Relaxed structures from a DFT study of these cases:
- the reaction Hf(NMe2)4 → C8H23HfN4* + H* (by C-H scission; Hf(NMe2)4 = tetrakis(dimethylamido)hafnium) at a full inhibitor layer of acetic acid (bound by AcOH → C2H3O2* + ½ H2; 7.4 per nm²), less one molecule per cell, on bare W(110)
- tetrakis(dimethylamido)hafnium adsorbed on a full inhibitor layer of acetic acid (bound by AcOH → C2H3O2* + ½ H2; 7.4 per nm²), less one molecule per cell, on bare W(110)
- the reaction [C2H3O2]* + Hf(NMe2)4 → NMe2* + [C2H3O2]Hf(NMe2)3* (Hf(NMe2)4 = tetrakis(dimethylamido)hafnium) at a full inhibitor layer of acetic acid (bound by AcOH → C2H3O2* + ½ H2; 7.4 per nm²), less one molecule per cell, on bare W(110)
- the reaction Hf(NMe2)4 → Hf(NMe2)3* + NMe2* (Hf(NMe2)4 = tetrakis(dimethylamido)hafnium) at a full inhibitor layer of acetic acid (bound by AcOH → C2H3O2* + ½ H2; 7.4 per nm²), less one molecule per cell, on bare W(110)
- the reaction Hf(NMe2)4 → C8H23HfN4* + H* (by C-H scission; Hf(NMe2)4 = tetrakis(dimethylamido)hafnium) at a full inhibitor layer of acetic acid (bound by AcOH → C2H3O2* + ½ H2; 7.4 per nm²) on bare W(110)
- tetrakis(dimethylamido)hafnium adsorbed on a full inhibitor layer of acetic acid (bound by AcOH → C2H3O2* + ½ H2; 7.4 per nm²) on bare W(110)
- the reaction Hf(NMe2)4 → Hf(NMe2)3* + NMe2* (Hf(NMe2)4 = tetrakis(dimethylamido)hafnium) at a full inhibitor layer of acetic acid (bound by AcOH → C2H3O2* + ½ H2; 7.4 per nm²) on bare W(110)
- the reaction [C2H3O2]* + Hf(NMe2)4 → NMe2* + [C2H3O2]Hf(NMe2)3* (Hf(NMe2)4 = tetrakis(dimethylamido)hafnium) at a full inhibitor layer of acetic acid (bound by AcOH → C2H3O2* + ½ H2; 7.4 per nm²) on bare W(110)

They can include metastable forms and reference structures, such as a clean host or a free molecule. Learned potentials proposed many of the starting structures, and made any amorphous part.

A slab (C28H54HfN4O20W84), relaxed in r2SCAN+rVV10 with the first 42 atoms held:
191
Lattice="12.9382 0 0 -5.9863 11.47 0 0 0 32.5" pbc="T T F"
W 3.862 0.273 6
W 11.586 0.819 6
W 6.373 1.365 6
W 1.159 1.912 6
W 8.883 2.458 6
W 3.669 3.004 6
W -1.545 3.55 6
W 6.179 4.096 6
W 0.965 4.643 6
W 8.69 5.189 6
W 3.476 5.735 6
W -1.738 6.281 6
W 5.986 6.827 6
W 0.772 7.374 6
W 8.497 7.92 6
W 3.283 8.466 6
W -1.931 9.012 6
W 5.793 9.558 6
W 0.579 10.104 6
W -4.635 10.651 6
W 3.09 11.197 6
W 0 0 8.235
W 7.724 0.546 8.235
W 2.51 1.092 8.235
W 10.235 1.639 8.235
W 5.021 2.185 8.235
W -0.193 2.731 8.235
W 7.531 3.277 8.235
W 2.317 3.823 8.235
W 10.042 4.37 8.235
W 4.828 4.916 8.235
W -0.386 5.462 8.235
W 7.338 6.008 8.235
W 2.124 6.554 8.235
W -3.09 7.101 8.235
W 4.635 7.647 8.235
W -0.579 8.193 8.235
W 7.145 8.739 8.235
W 1.931 9.285 8.235
W -3.283 9.832 8.235
W 4.441 10.378 8.235
W -0.772 10.924 8.235
W 3.859 0.273 10.468
W 11.591 0.816 10.47
W 6.375 1.364 10.484
W 1.156 1.919 10.471
W 8.888 2.456 10.466
W 3.671 3.005 10.458
W -1.552 3.547 10.466
W 6.18 4.089 10.467
W 0.967 4.639 10.466
W 8.683 5.19 10.463
W 3.478 5.735 10.467
W -1.737 6.283 10.463
W 5.974 6.812 10.451
W 0.772 7.37 10.478
W 8.495 7.923 10.458
W 3.278 8.465 10.464
W -1.929 9.014 10.454
W 5.798 9.562 10.464
W 0.578 10.108 10.466
W -4.62 10.671 10.454
W 3.093 11.193 10.459
W 7.154 8.75 12.537
W 12.93 0 12.68
W 7.736 0.533 12.686
W 2.528 1.081 12.676
W 10.219 1.647 12.677
W 5.013 2.199 12.685
W -0.18 2.723 12.678
W 7.512 3.292 12.671
W 2.316 3.836 12.685
W 10.035 4.36 12.67
W 4.811 4.936 12.679
W -0.413 5.466 12.66
W 7.345 6.013 12.661
W 2.116 6.55 12.671
W -3.111 7.114 12.657
W 4.676 7.653 12.664
W -0.591 8.191 12.68
W 1.957 9.267 12.668
W -3.293 9.832 12.686
W 4.45 10.368 12.685
W -0.756 10.9 12.664
O 7.301 3.221 14.74
O -0.471 5.674 14.728
O -3.297 7.011 14.738
O 1.967 9.026 14.742
O -0.553 10.966 14.73
O 7.5 0.336 14.775
O 2.517 0.831 14.752
O 10.242 1.902 14.753
O 5.234 2.384 14.769
O 0.043 2.856 14.761
O 2.105 3.712 14.751
O 9.994 4.12 14.756
O 4.88 5.226 14.75
O 7.532 6.298 14.765
O 2.135 6.802 14.765
O 4.787 7.458 14.766
O -0.667 7.896 14.761
O -3.292 10.075 14.764
O 4.628 10.505 14.757
O 6.728 11.262 14.778
C 6.252 2.859 15.349
C 8.574 6.721 15.349
C -0.662 6.768 15.335
C 0.498 11.312 15.346
C 10.103 3.009 15.351
C 1.081 3.279 15.351
C 4.875 6.338 15.353
C 2.086 7.925 15.35
C 5.66 10.906 15.363
C -3.356 11.193 15.354
C 6.259 3.005 16.838
C 10.092 2.991 16.847
C 1.086 3.273 16.848
C 5.005 6.309 16.843
C -0.906 6.685 16.807
C 8.521 6.947 16.831
C 2.182 7.977 16.844
C 0.497 11.108 16.829
C -3.315 11.203 16.849
C 5.637 10.922 16.861
H -1.718 5.974 16.974
H 0.138 10.099 17.032
H 6.646 3.991 17.087
H 6.002 5.945 17.09
H 7.627 7.524 17.075
H 2.993 8.655 17.118
H 12.108 0.355 17.232
H 3.054 0.686 17.211
H 9.591 2.09 17.203
H 0.794 2.287 17.213
H 11.125 2.967 17.205
H 2.072 3.536 17.226
H 9.603 3.881 17.243
H 0.351 3.997 17.207
H -3.535 7.482 17.171
H -1.172 7.657 17.213
H 6.193 10.059 17.241
H -2.7 10.379 17.206
H 4.611 10.869 17.22
H -4.331 11.066 17.232
H 1.492 11.251 17.247
H 5.777 0.328 17.295
H 6.943 2.275 17.274
H 5.261 2.873 17.253
H 4.285 5.608 17.267
H -0.018 6.302 17.314
H 2.357 6.989 17.26
H 4.873 7.299 17.271
H 1.261 8.388 17.258
H 8.453 5.994 17.365
H -1.57 9.111 18.754
H 6.841 5.044 19.046
H -4.113 9.14 19.046
H -1.473 4.904 19.099
H 8.375 3.15 19.301
H 0.221 5.068 19.578
H -0.632 8.066 19.836
C -1.499 8.729 19.784
H -0.66 3.566 19.922
C -0.753 4.664 19.894
C 7.174 5.419 20.024
H 7.097 6.51 19.994
C -3.869 8.88 20.086
N -2.698 8.032 20.186
C 8.634 3.551 20.292
N 8.523 4.995 20.331
H -1.302 9.601 20.428
H 9.653 3.231 20.525
H 8.19 8.386 20.517
H -3.733 9.822 20.639
H 6.45 5.053 20.77
H 7.958 3.07 21.019
Hf -2.94 6.212 21.075
N -1.184 5.209 21.165
H 0.732 5.297 22.05
C -0.272 4.89 22.238
H -0.16 3.803 22.365
N 9.467 6.648 22.987
H -2.581 8.547 23.032
H -0.637 5.306 23.178
H 8.44 4.839 23.277
C -3.156 7.881 23.678
C 8.681 5.758 23.817
H -4.067 8.415 23.989
H 7.733 6.223 24.127
H -2.565 7.696 24.587
H 9.22 5.479 24.734

A slab (C28H54HfN4O20W84), relaxed in r2SCAN+rVV10 with the first 42 atoms held:
191
Lattice="12.9382 0 0 -5.9863 11.47 0 0 0 32.5" pbc="T T F"
W 3.862 0.273 6
W 11.586 0.819 6
W 6.373 1.365 6
W 1.159 1.912 6
W 8.883 2.458 6
W 3.669 3.004 6
W -1.545 3.55 6
W 6.179 4.096 6
W 0.965 4.643 6
W 8.69 5.189 6
W 3.476 5.735 6
W -1.738 6.281 6
W 5.986 6.827 6
W 0.772 7.374 6
W 8.497 7.92 6
W 3.283 8.466 6
W -1.931 9.012 6
W 5.793 9.558 6
W 0.579 10.104 6
W -4.635 10.651 6
W 3.09 11.197 6
W 0 0 8.235
W 7.724 0.546 8.235
W 2.51 1.092 8.235
W 10.235 1.639 8.235
W 5.021 2.185 8.235
W -0.193 2.731 8.235
W 7.531 3.277 8.235
W 2.317 3.823 8.235
W 10.042 4.37 8.235
W 4.828 4.916 8.235
W -0.386 5.462 8.235
W 7.338 6.008 8.235
W 2.124 6.554 8.235
W -3.09 7.101 8.235
W 4.635 7.647 8.235
W -0.579 8.193 8.235
W 7.145 8.739 8.235
W 1.931 9.285 8.235
W -3.283 9.832 8.235
W 4.441 10.378 8.235
W -0.772 10.924 8.235
W 3.859 0.273 10.469
W 11.591 0.817 10.469
W 6.375 1.364 10.485
W 1.156 1.919 10.471
W 8.887 2.456 10.467
W 3.67 3.005 10.459
W -1.552 3.548 10.466
W 6.18 4.088 10.468
W 0.967 4.639 10.467
W 8.683 5.189 10.462
W 3.478 5.735 10.468
W -1.736 6.283 10.463
W 5.974 6.812 10.451
W 0.772 7.37 10.478
W 8.495 7.922 10.457
W 3.278 8.465 10.464
W -1.928 9.015 10.454
W 5.798 9.561 10.463
W 0.578 10.109 10.467
W -4.62 10.671 10.454
W 3.093 11.193 10.459
W 7.153 8.748 12.534
W 12.929 0 12.676
W 7.736 0.533 12.687
W 2.529 1.08 12.678
W 10.218 1.647 12.678
W 5.011 2.197 12.685
W -0.181 2.723 12.678
W 7.511 3.293 12.674
W 2.316 3.836 12.686
W 10.035 4.361 12.669
W 4.812 4.936 12.681
W -0.413 5.466 12.663
W 7.345 6.012 12.659
W 2.117 6.549 12.671
W -3.108 7.114 12.654
W 4.677 7.653 12.664
W -0.589 8.191 12.681
W 1.958 9.266 12.666
W -3.292 9.831 12.685
W 4.449 10.368 12.684
W -0.757 10.899 12.668
O 7.295 3.216 14.747
O 2.105 3.707 14.748
O 9.99 4.121 14.75
O -0.471 5.677 14.735
O -3.292 7.014 14.732
O 1.972 9.025 14.739
O -0.549 10.957 14.736
O 7.502 0.331 14.772
O 2.484 0.822 14.754
O 10.239 1.903 14.756
O 5.228 2.376 14.764
O 0.043 2.851 14.763
O 4.886 5.228 14.754
O 7.536 6.305 14.762
O 2.139 6.801 14.764
O 4.793 7.459 14.766
O -0.662 7.9 14.763
O -3.327 10.067 14.764
O 4.631 10.502 14.759
O 6.732 11.252 14.769
C 10.102 3.013 15.349
C 8.578 6.732 15.343
C -0.657 6.773 15.34
C 2.095 7.925 15.348
C 0.507 11.298 15.346
C 6.246 2.844 15.351
C 1.083 3.272 15.351
C 4.884 6.341 15.355
C 5.667 10.897 15.362
C -3.437 11.18 15.356
C 6.24 2.977 16.841
C 10.098 3.02 16.845
C 1.102 3.29 16.847
C 5.018 6.318 16.846
C -0.896 6.7 16.815
C 8.523 6.976 16.821
C 2.198 7.982 16.84
C 0.528 11.08 16.828
C 5.66 10.926 16.859
C -3.47 11.186 16.851
H -1.698 5.983 16.995
H 0.074 10.112 17.041
H 6.484 4.007 17.096
H 6.013 5.955 17.098
H 7.639 7.574 17.051
H 3.023 8.645 17.107
H 11.968 0.441 17.203
H 1.89 0.529 17.212
H 9.764 2.058 17.231
H 2.124 3.191 17.209
H 11.119 3.202 17.192
H 9.462 3.823 17.216
H 0.703 4.25 17.186
H -3.523 7.498 17.153
H -1.17 7.673 17.214
H 1.287 8.417 17.25
H -3.828 10.228 17.224
H 6.376 10.194 17.242
H 4.666 10.703 17.239
H 1.545 11.123 17.212
H -2.453 11.342 17.221
H 5.906 0.369 17.324
H 7.021 2.346 17.27
H 0.472 2.498 17.25
H 5.269 2.714 17.255
H 4.293 5.623 17.274
H -0.002 6.337 17.327
H 2.354 6.994 17.263
H 4.888 7.312 17.267
H 8.435 6.033 17.366
H -2.032 9.14 18.482
H 7.786 4.501 18.925
H -1.227 4.914 19.078
H 0.167 8.308 19.228
H 7.103 6.876 19.511
H -3.462 8.791 19.458
C -2.393 9.012 19.514
H -0.968 3.281 19.702
H 0.351 4.468 19.743
H 9.094 3.761 19.863
C -0.735 4.343 19.877
C 8.242 4.441 19.926
H -2.275 9.988 20.013
N -1.681 7.963 20.207
C -0.257 8.224 20.241
N 8.656 5.737 20.407
C 7.543 6.66 20.497
H 7.489 3.981 20.586
H 0.275 7.417 20.755
H -0.027 9.165 20.765
H 7.861 7.616 20.93
H 6.738 6.267 21.137
N -1.18 4.791 21.181
Hf -2.484 6.345 21.159
H -0.769 2.986 22.201
H 0.546 4.169 22.234
C -0.549 4.063 22.257
N -2.771 6.891 23.094
H -1.594 8.624 23.123
H -0.903 4.432 23.221
H 8.88 5.255 23.397
C -2.222 8.032 23.792
C 9.302 6.101 23.948
H -3.014 8.691 24.181
H 8.462 6.694 24.34
H -1.608 7.725 24.652
H 9.847 5.696 24.814

A slab (C28H54HfN4O20W84), relaxed in r2SCAN+rVV10 with the first 42 atoms held:
191
Lattice="12.9382 0 0 -5.9863 11.47 0 0 0 32.5" pbc="T T F"
W 3.862 0.273 6
W 11.586 0.819 6
W 6.373 1.365 6
W 1.159 1.912 6
W 8.883 2.458 6
W 3.669 3.004 6
W -1.545 3.55 6
W 6.179 4.096 6
W 0.965 4.643 6
W 8.69 5.189 6
W 3.476 5.735 6
W -1.738 6.281 6
W 5.986 6.827 6
W 0.772 7.374 6
W 8.497 7.92 6
W 3.283 8.466 6
W -1.931 9.012 6
W 5.793 9.558 6
W 0.579 10.104 6
W -4.635 10.651 6
W 3.09 11.197 6
W 0 0 8.235
W 7.724 0.546 8.235
W 2.51 1.092 8.235
W 10.235 1.639 8.235
W 5.021 2.185 8.235
W -0.193 2.731 8.235
W 7.531 3.277 8.235
W 2.317 3.823 8.235
W 10.042 4.37 8.235
W 4.828 4.916 8.235
W -0.386 5.462 8.235
W 7.338 6.008 8.235
W 2.124 6.554 8.235
W -3.09 7.101 8.235
W 4.635 7.647 8.235
W -0.579 8.193 8.235
W 7.145 8.739 8.235
W 1.931 9.285 8.235
W -3.283 9.832 8.235
W 4.441 10.378 8.235
W -0.772 10.924 8.235
W 3.671 3.005 10.449
W -4.614 10.675 10.448
W 3.862 0.272 10.465
W 11.592 0.815 10.469
W 6.375 1.361 10.482
W 1.152 1.922 10.466
W 8.884 2.452 10.462
W -1.556 3.55 10.463
W 6.179 4.086 10.472
W 0.962 4.641 10.465
W 8.68 5.19 10.467
W 3.476 5.731 10.467
W -1.745 6.288 10.474
W 5.972 6.816 10.458
W 0.767 7.369 10.479
W 8.498 7.925 10.47
W 3.282 8.46 10.468
W -1.932 9.014 10.465
W 5.803 9.564 10.466
W 0.578 10.104 10.465
W 3.095 11.188 10.455
W 7.183 8.794 12.545
W 2.526 1.101 12.645
W 7.746 0.521 12.68
W 10.22 1.636 12.663
W 5.01 2.186 12.687
W -0.182 2.735 12.669
W 7.507 3.267 12.673
W 2.308 3.839 12.685
W 10.032 4.349 12.656
W 4.788 4.905 12.672
W -0.426 5.466 12.668
W 7.361 5.978 12.666
W 2.106 6.548 12.665
W -3.117 7.124 12.707
W 4.647 7.641 12.681
W -0.601 8.188 12.691
W 1.962 9.261 12.655
W -3.298 9.836 12.701
W 4.457 10.367 12.687
W -0.74 10.9 12.665
W 6.94 11.467 12.691
H 6.399 7.453 13.51
O 2.528 0.914 14.706
O 10.295 1.865 14.743
O 2.1 3.727 14.749
O 10.058 4.08 14.749
O -0.463 5.674 14.743
O 1.978 9.028 14.729
O -0.515 10.953 14.736
O 7.541 0.315 14.766
O 5.225 2.34 14.764
O 0.042 2.866 14.754
O 7.3 3.16 14.755
O 4.838 5.161 14.755
O 7.573 5.946 14.768
O -3.319 6.839 14.815
O 2.098 6.799 14.762
O 4.673 7.391 14.84
O -0.666 7.897 14.781
O -3.212 10.167 14.796
O 4.628 10.495 14.755
O 6.692 11.35 14.806
C 10.242 2.979 15.339
C 1.08 3.284 15.347
C 2.107 7.929 15.336
C -3.269 11.308 15.34
C 0.547 11.282 15.341
C 6.249 2.791 15.355
C 4.807 6.256 15.382
C 8.637 6.263 15.373
C -0.608 6.771 15.355
C 5.619 10.981 15.374
H 8.175 8.79 15.824
H 6.347 8.646 16.209
C 7.372 8.721 16.55
C 10.431 2.969 16.826
C 1.098 3.249 16.845
H 8.516 4.769 16.837
C 8.711 5.839 16.808
C 2.317 7.994 16.815
C 0.583 11.039 16.819
C -3.119 11.429 16.821
C 6.238 2.89 16.85
C 4.989 6.184 16.871
C -0.682 6.706 16.85
C 5.45 11.129 16.857
H 10.599 0.333 17.033
H 3.203 8.605 17.004
H 0.182 10.044 17.009
H 3.118 0.986 17.078
H 11.297 2.356 17.065
H 6.44 3.919 17.14
H -1.352 5.898 17.137
H 6.026 5.9 17.052
H 0.844 2.243 17.186
H 2.082 3.531 17.217
H 0.344 3.935 17.234
H 10.58 3.973 17.208
H 9.681 6.056 17.239
H 2.458 6.998 17.226
H -2.353 10.746 17.18
H 1.6 11.122 17.197
H 12.339 0.04 17.335
H 5.923 0.282 17.334
H 7.036 2.271 17.265
H 9.555 2.525 17.309
H 5.275 2.58 17.252
H 4.347 5.407 17.288
H 0.301 6.459 17.253
H -1.023 7.651 17.27
H 1.473 8.478 17.302
H -3.259 8.659 17.319
H 5.171 10.164 17.29
H -4.072 11.164 17.287
H 7.942 6.342 17.392
H 4.795 7.14 17.351
N 7.634 8.738 17.857
C -3.874 8.653 18.221
H -3.681 7.732 18.774
H -3.574 9.493 18.855
H 2.855 9.852 18.992
H 1.381 0.186 19.253
H 6.619 6.079 19.427
H 2.93 7.374 19.385
H 4.237 10.819 19.522
N 4.523 8.736 19.679
Hf 6.557 8.911 19.683
C 3.667 9.91 19.73
H 4.423 6.657 20
H 0.232 1.256 20.067
H 8.174 5.635 20.135
C 3.787 7.543 20.05
C 0.854 0.357 20.192
C 7.201 6.1 20.358
N 7.01 10.676 20.549
H 3.201 10.023 20.721
N 7.351 7.456 20.847
H 1.605 0.585 20.963
H 6.68 5.454 21.08
H 3.393 7.615 21.076
H 11.616 0.268 21.766
C 6.307 10.872 21.806
H 9.159 7.113 21.882
C 8.15 7.52 22.048
H 5.697 9.994 22.056
H 8.256 8.554 22.38
H 7.005 11.031 22.641
H 7.701 6.941 22.87

A slab (C28H54HfN4O20W84, net moment 1 μB), relaxed in r2SCAN+rVV10 with the first 42 atoms held:
191
Lattice="12.9382 0 0 -5.9863 11.47 0 0 0 32.5" pbc="T T F"
W 3.862 0.273 6
W 11.586 0.819 6
W 6.373 1.365 6
W 1.159 1.912 6
W 8.883 2.458 6
W 3.669 3.004 6
W -1.545 3.55 6
W 6.179 4.096 6
W 0.965 4.643 6
W 8.69 5.189 6
W 3.476 5.735 6
W -1.738 6.281 6
W 5.986 6.827 6
W 0.772 7.374 6
W 8.497 7.92 6
W 3.283 8.466 6
W -1.931 9.012 6
W 5.793 9.558 6
W 0.579 10.104 6
W -4.635 10.651 6
W 3.09 11.197 6
W 0 0 8.235
W 7.724 0.546 8.235
W 2.51 1.092 8.235
W 10.235 1.639 8.235
W 5.021 2.185 8.235
W -0.193 2.731 8.235
W 7.531 3.277 8.235
W 2.317 3.823 8.235
W 10.042 4.37 8.235
W 4.828 4.916 8.235
W -0.386 5.462 8.235
W 7.338 6.008 8.235
W 2.124 6.554 8.235
W -3.09 7.101 8.235
W 4.635 7.647 8.235
W -0.579 8.193 8.235
W 7.145 8.739 8.235
W 1.931 9.285 8.235
W -3.283 9.832 8.235
W 4.441 10.378 8.235
W -0.772 10.924 8.235
W 3.67 3.005 10.449
W -4.614 10.676 10.447
W 3.861 0.272 10.465
W 11.593 0.814 10.468
W 6.376 1.361 10.481
W 1.152 1.921 10.466
W 8.884 2.452 10.461
W -1.556 3.55 10.462
W 6.179 4.086 10.471
W 0.962 4.642 10.464
W 8.68 5.189 10.466
W 3.476 5.732 10.468
W -1.745 6.288 10.472
W 5.972 6.815 10.458
W 0.766 7.369 10.478
W 8.498 7.926 10.469
W 3.281 8.459 10.467
W -1.932 9.015 10.463
W 5.803 9.564 10.465
W 0.578 10.105 10.464
W 3.095 11.188 10.453
W 7.184 8.796 12.546
W 2.524 1.098 12.649
W 7.745 0.521 12.68
W 10.219 1.638 12.662
W 5.009 2.185 12.686
W -0.182 2.735 12.669
W 7.506 3.267 12.673
W 2.308 3.838 12.684
W 10.032 4.349 12.654
W 4.79 4.906 12.674
W -0.427 5.466 12.667
W 7.363 5.977 12.667
W 2.105 6.548 12.666
W -3.115 7.125 12.702
W 4.646 7.642 12.683
W -0.6 8.188 12.689
W 1.962 9.261 12.654
W -3.297 9.836 12.702
W 4.456 10.368 12.686
W -0.741 10.9 12.664
W 6.938 11.469 12.691
H 6.398 7.449 13.506
O 2.52 0.905 14.71
O 10.291 1.87 14.739
O 2.099 3.725 14.745
O 10.053 4.083 14.744
O -0.465 5.676 14.739
O 1.977 9.028 14.725
O 4.621 10.502 14.748
O -0.517 10.953 14.732
O 7.538 0.316 14.763
O 5.224 2.342 14.76
O 0.04 2.868 14.751
O 7.298 3.161 14.751
O 4.846 5.167 14.753
O 7.584 5.951 14.768
O -3.309 6.841 14.804
O 2.098 6.8 14.76
O 4.672 7.394 14.834
O -0.665 7.898 14.774
O -3.216 10.16 14.786
O 6.683 11.351 14.801
C 10.234 2.983 15.337
C 1.078 3.287 15.346
C 2.107 7.93 15.335
C -3.286 11.295 15.342
C 0.544 11.284 15.34
C 6.247 2.795 15.353
C 4.812 6.263 15.383
C 8.649 6.268 15.369
C -0.613 6.772 15.352
C 5.61 10.988 15.37
H 8.214 8.783 15.989
H 6.38 8.643 16.342
C 7.396 8.731 16.697
C 6.234 2.897 16.846
C 10.411 2.975 16.825
C 1.092 3.26 16.842
C 8.718 5.882 16.812
C -0.694 6.709 16.846
C 2.318 8 16.812
C 0.576 11.047 16.818
C 5.439 11.142 16.849
C -3.163 11.394 16.826
H 8.513 4.815 16.876
C 4.989 6.195 16.871
H 10.587 0.347 17.018
H 3.204 8.609 17
H 0.179 10.05 17.011
H 3.027 0.956 17.108
H 11.281 2.371 17.072
H 6.432 3.928 17.133
H -1.335 5.879 17.132
H 6.025 5.913 17.059
H 0.837 2.257 17.191
H 5.273 2.584 17.248
H 2.073 3.547 17.215
H 0.335 3.949 17.224
H 10.544 3.981 17.208
H 9.688 6.107 17.24
H 2.457 7.007 17.229
H -2.371 10.739 17.18
H 1.591 11.137 17.201
H 12.328 0.054 17.326
H 5.909 0.288 17.326
H 7.035 2.283 17.263
H 9.536 2.522 17.3
H 4.346 5.419 17.288
H 0.295 6.501 17.255
H 4.798 7.152 17.348
H -1.071 7.643 17.259
H 1.475 8.489 17.297
H 5.164 10.18 17.288
H -4.106 11.069 17.275
H 7.953 6.418 17.372
H -3.247 8.734 17.53
N 7.642 8.8 18.042
C -3.876 8.657 18.419
H -3.682 7.689 18.888
H 2.827 9.86 18.958
H -3.561 9.437 19.122
H 1.393 0.295 19.296
H 3.011 7.388 19.381
H 4.154 10.895 19.5
H 6.875 6.237 19.554
N 4.527 8.833 19.702
C 3.619 9.966 19.712
Hf 6.561 9.05 19.799
H 0.203 1.42 19.969
H 4.517 6.756 20.053
C 3.837 7.611 20.07
C 0.815 0.531 20.19
H 8.306 5.856 20.517
C 7.291 6.281 20.569
N 6.949 10.876 20.578
H 3.123 10.077 20.689
H 1.519 0.814 20.985
N 7.298 7.641 21.065
H 3.408 7.677 21.082
H 6.684 5.611 21.198
H 11.496 0.536 21.658
C 6.186 11.148 21.783
H 5.565 10.284 22.056
H 8.925 7.38 22.387
C 7.886 7.743 22.379
H 6.84 11.361 22.641
H 7.894 8.782 22.714
H 7.331 7.152 23.123
